Relaxed crystal structures

Sr2SnS4 (Ama2), relaxed in HSE06:
{"group": "Ama2", "cell": {"a": 10.03, "b": 10.492, "c": 7.291}, "sites": [["Sr", "4a", 0, 0, 0], ["Sr", "4b", 0.25, 0.188, 0.4568], ["Sn", "4b", 0.25, 0.2745, 0.9681], ["S", "4b", 0.25, 0.0709, 0.8125], ["S", "4b", 0.25, 0.436, 0.7371], ["S", "8c", 0.0574, 0.2692, 0.1612]]}

NaScSnO4 (Pmc21), relaxed in HSE06:
{"group": "Pmc2_1", "cell": {"a": 3.137, "b": 11.184, "c": 9.5}, "sites": [["Na", "2a", 0, 0.1077, 0], ["Na", "2b", 0.5, 0.3958, 0.4869], ["Sc", "2a", 0, 0.1375, 0.6775], ["Sc", "2a", 0, 0.3537, 0.1688], ["Sn", "2b", 0.5, 0.1419, 0.332], ["Sn", "2b", 0.5, 0.3655, 0.8089], ["O", "2a", 0, 0.0313, 0.2761], ["O", "2a", 0, 0.2612, 0.3705], ["O", "2a", 0, 0.331, 0.6687], ["O", "2a", 0, 0.3996, 0.9502], ["O", "2b", 0.5, 0.0915, 0.5393], ["O", "2b", 0.5, 0.1826, 0.8186], ["O", "2b", 0.5, 0.229, 0.1391], ["O", "2b", 0.5, 0.4623, 0.2368]]}

Ca2SnS4 (Pnma), relaxed in HSE06:
{"group": "Pnma", "cell": {"a": 14.042, "b": 8.23, "c": 6.548}, "sites": [["Ca", "4a", 0, 0, 0], ["Ca", "4c", 0.2283, 0.25, 0.4933], ["Sn", "4c", 0.4073, 0.25, 0.9167], ["S", "4c", 0.0631, 0.25, 0.7372], ["S", "4c", 0.4062, 0.25, 0.2779], ["S", "8d", 0.1679, 0.5236, 0.2514]]}

Sr2SnS4 (Pnma), relaxed in HSE06:
{"group": "Pnma", "cell": {"a": 14.673, "b": 8.707, "c": 6.723}, "sites": [["Sr", "4a", 0, 0, 0], ["Sr", "4c", 0.2256, 0.25, 0.4898], ["Sn", "4c", 0.4056, 0.25, 0.9156], ["S", "4c", 0.0561, 0.25, 0.7277], ["S", "4c", 0.4057, 0.25, 0.2682], ["S", "8d", 0.1677, 0.5346, 0.2599]]}

BaHgSnS4 (Ama2), relaxed in HSE06:
{"group": "Ama2", "cell": {"a": 10.991, "b": 10.956, "c": 6.681}, "sites": [["Ba", "4a", 0, 0, 0], ["Hg", "4b", 0.25, 0.1676, 0.4485], ["Sn", "4b", 0.25, 0.2867, 0.9882], ["S", "4b", 0.25, 0.0983, 0.795], ["S", "4b", 0.25, 0.4462, 0.7522], ["S", "8c", 0.0831, 0.2632, 0.2183]]}

Tl2Sn2S3 (C2/c), relaxed in HSE06:
{"group": "C2/c", "cell": {"a": 14.582, "b": 8.201, "c": 7.124, "beta": 106.08}, "sites": [["Tl", "8f", 0.1259, 0.1085, 0.0197], ["Sn", "8f", 0.1174, 0.3775, 0.4504], ["S", "4e", 0, 0.5892, 0.25], ["S", "8f", 0.2219, 0.4216, 0.1836]]}
